Relaxed point defects in Co5Cu3Al8 (Pm-3m)

Each is one defect in a periodic cell, named by the atoms that it adds and removes. Nearby atoms may have rearranged, and its site needn't be the most stable one. Unless it was free, the lattice is the bulk crystal's, which may come from another functional.

One Co vacancy (Al32Co19Cu12, net moment 4.5 μB), relaxed in r2SCAN:
63
Lattice="5.7752 -5.7752 -5.7752 5.7752 5.7752 -5.7752 5.7752 5.7752 5.7752" pbc="T T T"
Co 8.691 0 -8.691
Al 7.258 -1.467 -7.258
Al 7.258 1.467 -7.258
Al 10.068 1.482 -7.242
Cu 5.775 -2.855 -5.775
Co 5.775 0 -5.775
Cu 8.663 0 -5.775
Cu 5.775 2.855 -5.775
Co 8.635 2.915 -5.775
Cu 11.55 2.888 -5.775
Al 4.309 -4.309 -4.309
Al 4.293 -1.467 -4.293
Al 7.258 -1.467 -4.293
Al 4.293 1.467 -4.293
Al 7.258 1.467 -4.293
Al 10.068 1.482 -4.309
Al 4.309 4.309 -4.309
Al 7.241 4.309 -4.309
Al 10.084 4.293 -4.293
Al 13.017 4.293 -4.293
Co 2.888 -2.888 -2.888
Co 5.775 -2.915 -2.915
Co 2.86 0 -2.86
Cu 5.775 0 -2.888
Co 8.691 0 -2.86
Co 2.888 2.888 -2.888
Co 5.775 2.915 -2.915
Co 8.663 2.888 -2.888
Co 11.55 2.86 -2.86
Cu 5.775 5.775 -2.855
Co 8.635 5.775 -2.915
Cu 11.55 5.775 -2.888
Al 1.466 -1.466 -1.466
Al 4.309 -1.482 -1.482
Al 7.242 -1.482 -1.482
Al 1.466 1.466 -1.466
Al 4.309 1.482 -1.482
Al 7.242 1.482 -1.482
Al 10.084 1.466 -1.466
Al 4.293 4.293 -1.467
Al 7.258 4.293 -1.467
Al 10.068 4.309 -1.482
Al 10.068 7.242 -1.482
Al 7.258 7.258 -1.467
Cu 2.92 0 0
Co 5.775 0 0
Cu 8.63 0 0
Co 2.86 2.86 0
Cu 5.775 2.888 0
Co 8.691 2.86 0
Co 5.775 5.775 0
Cu 8.663 5.775 0
Co 8.691 8.691 0
Al 1.466 1.466 1.466
Al 4.309 1.482 1.482
Al 7.242 1.482 1.482
Al 4.293 4.293 1.467
Al 7.258 4.293 1.467
Al 7.258 7.258 1.467
Co 2.888 2.888 2.888
Co 5.775 2.915 2.915
Cu 5.775 5.775 2.855
Al 4.309 4.309 4.309
